Relaxed structures: P63/mmc Ti3Al(0001) on Fd-3m YNi2(111)

3 cells of Ti3Al(0001) on 4 of YNi2(111), with [01-10] along [10-1]; the film is strained by +1.0% and +1.0% in the plane and −0.4% along its normal. The learned potential PET-MAD placed the film on the substrate, for up to three pairs of terminations. DFT then relaxed up to 6 Å on each side of the interface, with the rest of the substrate held and the rest of the film rigid, and the same atoms of each slab alone.

The interface (15 Al, 48 Ni, 45 Ti and 24 Y atoms), relaxed in r2SCAN+rVV10:
132
Lattice="10.0423 0 0 -5.0211 8.6969 0 0 0 36" pbc="T T F"
Y 0.013 2.9 6.546
Y 5.034 2.9 6.546
Y -2.498 7.248 6.546
Y 2.523 7.248 6.546
Ni 1.253 0.721 8.061
Ni 3.764 0.725 8.062
Ni 6.274 0.721 8.061
Ni 8.786 0.725 8.062
Ni 2.513 2.896 8.062
Ni 7.534 2.896 8.062
Ni -1.257 5.069 8.061
Ni 1.254 5.073 8.062
Ni 3.764 5.069 8.061
Ni 6.275 5.073 8.062
Ni 0.002 7.244 8.062
Ni 5.023 7.244 8.062
Y 0.001 2.898 9.589
Y 5.023 2.898 9.589
Y -2.509 7.246 9.589
Y 2.512 7.246 9.589
Ni 2.511 1.449 10.085
Ni 7.532 1.449 10.085
Ni 0 5.798 10.085
Ni 5.021 5.798 10.085
Y 2.51 4.346 10.595
Y 7.531 4.346 10.595
Y -0.001 8.695 10.595
Y 5.021 8.695 10.595
Ni 2.511 0 12.12
Ni 7.532 0 12.12
Ni -1.255 2.174 12.12
Ni 1.255 2.174 12.12
Ni 3.766 2.174 12.12
Ni 6.276 2.174 12.12
Ni 0 4.348 12.12
Ni 5.021 4.348 12.12
Ni -3.766 6.523 12.12
Ni -1.255 6.523 12.12
Ni 1.255 6.523 12.12
Ni 3.766 6.523 12.12
Y 5.02 0.005 13.686
Y 10.041 -0.001 13.687
Y -2.509 4.349 13.686
Y 2.509 4.352 13.678
Ni 0.005 2.892 14.153
Ni 5.029 2.909 14.152
Ni -2.51 7.25 14.151
Ni 2.5 7.251 14.153
Y 2.507 1.453 14.663
Y 7.53 1.453 14.665
Y -0.003 5.804 14.663
Y 5.021 5.798 14.665
Ni 0.002 1.465 16.202
Ni 5.015 1.46 16.164
Ni -1.238 3.629 16.163
Ni 1.253 3.609 16.172
Ni 3.787 3.63 16.167
Ni 6.269 3.617 16.203
Ni -2.529 5.814 16.181
Ni 2.499 5.811 16.169
Ni -3.742 7.98 16.183
Ni -1.261 7.953 16.183
Ni 1.268 7.965 16.2
Ni 3.763 7.961 16.167
Y 2.564 1.449 17.738
Y 7.533 1.45 17.707
Y -0.024 5.76 17.74
Y 5.007 5.841 17.74
Ni 0.005 0.022 18.233
Ni 7.52 4.342 18.233
Ni 2.521 4.352 18.179
Ni 0.021 8.689 18.229
Ti -0.768 1.395 20.225
Al 4.247 1.435 20.223
Ti 1.668 3.041 20.245
Ti 6.711 2.984 20.224
Al -0.876 4.306 20.224
Ti 4.069 4.268 20.243
Ti 1.805 5.734 20.249
Al 4.171 7.307 20.222
Ti 1.597 8.666 20.224
Ti -3.208 5.784 20.259
Ti -0.893 7.375 20.253
Ti -3.427 8.587 20.254
Ti 2.534 1.45 22.45
Ti 5.007 0.022 22.524
Al 7.532 1.449 22.482
Ti -0.011 2.926 22.464
Ti 5.007 2.872 22.464
Ti -2.48 4.347 22.526
Al 2.514 4.348 22.529
Ti -0.009 5.78 22.452
Ti 5.008 5.816 22.45
Al -2.508 7.248 22.522
Ti 2.545 7.247 22.463
Ti 5.009 8.667 22.527
Ti 6.717 0.026 24.791
Al 4.184 1.449 24.792
Ti 9.178 1.454 24.791
Ti 1.696 2.925 24.791
Ti 6.711 2.87 24.791
Al -0.837 4.348 24.792
Ti 4.156 4.352 24.791
Ti -3.325 5.824 24.791
Ti 1.69 5.769 24.791
Al 4.184 7.247 24.792
Ti -0.865 7.251 24.791
Ti -3.332 8.668 24.791
Ti 5.01 0.022 27.123
Ti 2.537 1.446 27.12
Al 7.533 1.448 27.062
Ti -0.011 2.921 27.123
Ti 5.01 2.877 27.123
Ti -2.484 4.345 27.12
Al 2.511 4.347 27.062
Ti -0.012 5.776 27.123
Ti 5.01 5.82 27.123
Al -2.51 7.246 27.062
Ti 2.537 7.244 27.12
Ti 5.01 8.675 27.123
Ti 6.748 0.085 29.33
Ti 9.096 1.445 29.335
Ti 6.75 2.803 29.33
Ti 1.727 2.984 29.33
Ti 4.075 4.344 29.335
Ti 1.729 5.702 29.33
Ti -3.294 5.883 29.33
Ti -0.947 7.243 29.335
Ti -3.293 8.601 29.33
Al 4.183 1.445 29.438
Al -0.839 4.344 29.438
Al 4.183 7.243 29.438

The strained slab of P63/mmc Ti3Al(0001) alone (15 Al and 45 Ti atoms), relaxed in r2SCAN+rVV10:
60
Lattice="10.0423 0 0 -5.0211 8.6969 0 0 0 22.4" pbc="T T F"
Al 4.191 1.456 6.561
Al -0.83 4.355 6.561
Al 4.191 7.254 6.561
Ti 6.743 0.078 6.678
Ti 9.133 1.46 6.684
Ti 6.745 2.841 6.686
Ti 1.722 2.977 6.678
Ti 4.112 4.359 6.684
Ti 1.723 5.74 6.686
Ti -3.299 5.876 6.678
Ti -0.909 7.258 6.684
Ti -3.298 8.639 6.686
Ti 5.013 0.022 8.86
Ti 2.539 1.449 8.86
Al 7.538 1.453 8.936
Ti -0.008 2.921 8.86
Ti 5.013 2.879 8.87
Ti -2.482 4.348 8.86
Al 2.517 4.352 8.936
Ti -0.008 5.778 8.87
Ti 5.013 5.82 8.86
Ti 2.539 7.247 8.86
Al -2.505 7.251 8.936
Ti 5.013 8.677 8.87
Ti 6.721 0.031 11.199
Al 4.188 1.454 11.199
Ti 9.181 1.458 11.199
Ti 1.7 2.93 11.199
Ti 6.715 2.875 11.199
Al -0.833 4.353 11.199
Ti 4.16 4.357 11.199
Ti -3.322 5.829 11.199
Ti 1.694 5.774 11.199
Ti -0.861 7.256 11.199
Al 4.188 7.252 11.199
Ti -3.328 8.673 11.199
Ti 5.014 0.027 13.53
Ti 2.541 1.451 13.528
Al 7.537 1.453 13.47
Ti -0.007 2.926 13.53
Ti 5.013 2.882 13.53
Ti -2.48 4.35 13.528
Al 2.515 4.352 13.47
Ti -0.008 5.781 13.53
Ti 5.014 5.825 13.53
Ti 2.541 7.249 13.528
Al -2.506 7.251 13.47
Ti 5.013 8.68 13.53
Ti 6.752 0.089 15.738
Ti 9.1 1.45 15.743
Ti 6.754 2.808 15.738
Ti 1.731 2.988 15.738
Ti 4.079 4.349 15.743
Ti 1.732 5.707 15.738
Ti -3.29 5.887 15.738
Ti -0.943 7.248 15.743
Ti -3.289 8.606 15.738
Al 4.186 1.45 15.846
Al -0.835 4.349 15.846
Al 4.186 7.248 15.846

The interface (15 Al, 48 Ni, 45 Ti and 24 Y atoms), relaxed in r2SCAN+rVV10:
132
Lattice="10.0423 0 0 -5.0211 8.6969 0 0 0 35.84" pbc="T T F"
Ni 1.246 0.717 7.038
Ni 3.77 0.719 7.036
Ni 6.267 0.717 7.038
Ni 8.791 0.719 7.036
Ni 2.508 2.905 7.037
Ni 7.529 2.905 7.037
Ni -1.264 5.066 7.038
Ni 1.26 5.067 7.036
Ni 3.757 5.066 7.038
Ni 6.281 5.067 7.036
Ni -0.003 7.254 7.037
Ni 5.019 7.254 7.037
Y -0.001 2.897 8.099
Y 5.021 2.897 8.099
Y -2.511 7.245 8.099
Y 2.51 7.245 8.099
Ni 2.51 1.448 8.978
Ni 7.531 1.448 8.978
Ni -0.001 5.796 8.978
Ni 5.02 5.796 8.978
Y 2.51 4.346 9.424
Y 7.531 4.346 9.424
Y -0.001 8.695 9.424
Y 5.02 8.695 9.424
Ni -1.246 2.18 10.958
Ni 1.243 2.181 10.959
Ni 3.775 2.18 10.958
Ni 6.264 2.181 10.959
Ni -0.001 4.334 10.958
Ni 5.021 4.334 10.958
Ni -3.757 6.529 10.958
Ni -1.268 6.529 10.959
Ni 1.265 6.529 10.958
Ni 3.753 6.529 10.959
Ni -2.511 8.683 10.958
Ni 2.51 8.683 10.958
Y 10.033 0.002 12.47
Y -2.511 4.35 12.477
Y 2.51 4.356 12.471
Y 0.003 8.695 12.471
Ni 0.002 2.904 13.004
Ni 5.02 2.897 13.005
Ni -2.518 7.25 13.004
Ni 2.509 7.25 13.011
Y 2.507 1.453 13.47
Y 7.528 1.456 13.499
Y -0.005 5.8 13.498
Y 5.019 5.8 13.495
Ni -0.004 1.429 15.02
Ni 5.031 1.41 15.026
Ni -1.28 3.643 15.03
Ni 3.737 3.639 15.025
Ni 6.294 3.636 15.032
Ni 1.281 3.663 15.027
Ni -2.518 5.78 15.03
Ni 2.512 5.774 15.036
Ni -3.817 7.987 15.027
Ni -1.242 7.992 15.023
Ni 1.222 7.983 15.039
Ni 3.781 7.995 15.039
Y 2.503 1.453 16.519
Y 7.556 1.455 16.593
Y -0.028 5.82 16.593
Y 5.015 5.775 16.587
Y 0.011 2.895 17.322
Y 5 2.888 17.324
Ni 7.525 4.358 17.276
Y 2.505 7.238 17.333
Y -2.517 7.278 17.328
Ni 0.007 0 17.433
Ni 5.017 0.014 17.421
Ni 2.495 4.334 17.431
Ti 1.565 0.18 19.647
Ti 4.086 1.279 19.637
Al 9.123 1.351 19.619
Ti 1.875 2.911 19.637
Ti 6.876 2.961 19.638
Ti -0.971 4.489 19.64
Al 4.126 4.482 19.616
Ti 6.646 5.622 19.632
Al -0.701 7.242 19.617
Ti 6.585 0.133 19.653
Ti 1.621 5.651 19.661
Ti 4.341 7.292 19.656
Ti -0.012 2.89 21.816
Ti 5.008 2.929 21.815
Ti -2.488 7.254 21.812
Ti -0.02 0.051 21.923
Al 2.511 1.46 21.933
Ti 7.556 1.471 21.913
Al -2.511 4.36 21.94
Ti 2.549 4.354 21.923
Ti -0.022 5.823 21.914
Ti 5.019 5.781 21.909
Al 2.509 7.259 21.872
Ti -0.027 8.674 21.921
Ti 1.693 0.039 24.196
Al -0.84 1.462 24.196
Ti 4.153 1.466 24.196
Ti 1.686 2.883 24.196
Ti 6.714 2.937 24.196
Ti -0.868 4.365 24.196
Al 4.181 4.361 24.196
Ti -3.335 5.782 24.196
Ti 1.693 5.836 24.196
Al -0.84 7.26 24.196
Ti 4.153 7.264 24.196
Ti 1.686 8.681 24.196
Ti -0.014 0.035 26.527
Al 2.509 1.461 26.467
Ti 7.555 1.459 26.525
Ti -0.015 2.889 26.527
Ti 5.007 2.934 26.527
Al -2.513 4.36 26.467
Ti 2.534 4.358 26.525
Ti -0.014 5.833 26.527
Ti 5.006 5.788 26.527
Ti -2.487 7.257 26.525
Al 2.509 7.259 26.467
Ti -0.015 8.687 26.527
Ti 1.724 0.097 28.735
Ti 4.072 1.458 28.74
Ti 1.725 2.815 28.735
Ti 6.745 2.996 28.735
Ti -0.95 4.357 28.74
Ti -3.296 5.714 28.735
Ti 1.724 5.895 28.735
Ti 4.072 7.256 28.74
Ti 1.725 8.613 28.735
Al -0.842 1.458 28.843
Al 4.179 4.357 28.843
Al -0.842 7.256 28.843

The interface (15 Al, 48 Ni, 45 Ti and 24 Y atoms), relaxed in r2SCAN+rVV10:
132
Lattice="10.0423 0 0 -5.0211 8.6969 0 0 0 36" pbc="T T F"
Ni 0.004 0.003 6.543
Ni 5.025 0.003 6.543
Ni -2.506 4.351 6.543
Ni 2.515 4.351 6.543
Y 0.005 2.894 6.627
Y 5.026 2.894 6.627
Y -2.506 7.242 6.627
Y 2.515 7.242 6.627
Ni 1.272 0.734 8.371
Ni 3.747 0.733 8.37
Ni 6.293 0.734 8.371
Ni 8.768 0.733 8.37
Ni 2.511 2.877 8.37
Ni 7.532 2.877 8.37
Ni -1.238 5.082 8.371
Ni 1.237 5.082 8.37
Ni 3.783 5.082 8.371
Ni 6.258 5.082 8.37
Ni 0.001 7.226 8.37
Ni 5.022 7.226 8.37
Y 0 2.897 9.824
Y 5.021 2.897 9.824
Y -2.511 7.245 9.824
Y 2.511 7.245 9.824
Ni 2.51 1.449 10.402
Ni 7.532 1.449 10.402
Ni 0 5.797 10.402
Ni 5.021 5.797 10.402
Y 2.51 4.345 10.867
Y 7.531 4.345 10.867
Y 0 8.694 10.867
Y 5.021 8.694 10.867
Ni 2.511 0 12.416
Ni 7.532 0 12.416
Ni -1.255 2.174 12.416
Ni 1.255 2.174 12.416
Ni 3.766 2.174 12.416
Ni 6.276 2.174 12.416
Ni 0 4.348 12.416
Ni 5.021 4.348 12.416
Ni -3.766 6.523 12.416
Ni -1.255 6.523 12.416
Ni 1.255 6.523 12.416
Ni 3.766 6.523 12.416
Y 0.003 0.01 13.947
Y -2.501 4.341 13.947
Y 2.502 4.34 13.945
Y 0 8.696 13.919
Ni 0.004 2.897 14.458
Ni 5.021 2.909 14.462
Ni -2.517 7.235 14.464
Ni 2.526 7.244 14.464
Y 5.02 5.796 14.9
Y 2.516 1.443 14.965
Y 7.527 1.445 14.963
Y 0.002 5.803 14.963
Ni 0.003 1.439 16.432
Ni 5.026 1.437 16.419
Ni -1.257 3.626 16.43
Ni 1.267 3.623 16.43
Ni -1.243 7.972 16.424
Ni 1.252 7.974 16.424
Ni 3.767 3.605 16.462
Ni 6.289 3.604 16.451
Ni -2.49 5.801 16.463
Ni 2.5 5.795 16.455
Ni -3.756 7.982 16.455
Ni 3.758 7.977 16.469
Y 5.036 5.788 17.876
Y 2.541 1.446 18.03
Y 7.539 1.425 18.03
Y -0.002 5.808 18.03
Al 0.013 2.89 20.133
Ti 2.58 4.276 20.143
Ti -2.462 4.415 20.149
Al 0.007 8.691 20.133
Ti 4.951 8.669 20.142
Ti 4.946 2.906 20.203
Ti -2.475 7.167 20.203
Ti 2.56 7.309 20.207
Al 5.03 5.793 20.622
Ti 2.487 1.391 20.708
Ti 7.515 1.504 20.71
Ti 0.077 5.793 20.711
Ti 0.698 1.443 22.608
Ti 5.718 1.443 22.613
Ti -1.584 3.024 22.61
Al 3.399 2.964 22.624
Ti 0.923 4.21 22.609
Ti 5.917 4.271 22.602
Al -1.746 5.793 22.624
Ti 3.269 5.784 22.6
Ti -4.141 7.317 22.605
Ti 0.916 7.374 22.617
Ti -1.591 8.565 22.613
Al 3.398 8.62 22.623
Ti 10.023 0.001 24.901
Ti 7.556 1.417 24.901
Ti 2.541 1.472 24.9
Al 0.008 2.895 24.901
Ti 5.001 2.9 24.901
Ti 2.535 4.316 24.901
Ti -2.48 4.371 24.9
Ti -0.02 5.798 24.901
Al 5.029 5.794 24.901
Ti -2.487 7.215 24.901
Ti 2.541 7.27 24.9
Al 0.008 8.693 24.901
Ti 5.855 1.424 27.232
Ti 0.834 1.468 27.232
Ti -1.639 2.892 27.23
Al 3.357 2.894 27.172
Ti 0.833 4.323 27.232
Ti 5.856 4.367 27.232
Al -1.665 5.793 27.172
Ti 3.382 5.791 27.23
Ti 5.855 7.222 27.232
Ti 0.834 7.266 27.232
Ti -1.639 8.69 27.23
Al 3.357 8.692 27.172
Ti 7.595 1.35 29.439
Ti 2.572 1.531 29.44
Ti 4.92 2.891 29.445
Ti 2.574 4.249 29.439
Ti -2.449 4.43 29.44
Ti -0.101 5.79 29.445
Ti -2.448 7.148 29.439
Ti 2.572 7.329 29.44
Ti 4.92 8.689 29.445
Al 0.006 2.891 29.548
Al 5.028 5.79 29.548
Al 0.007 8.689 29.548
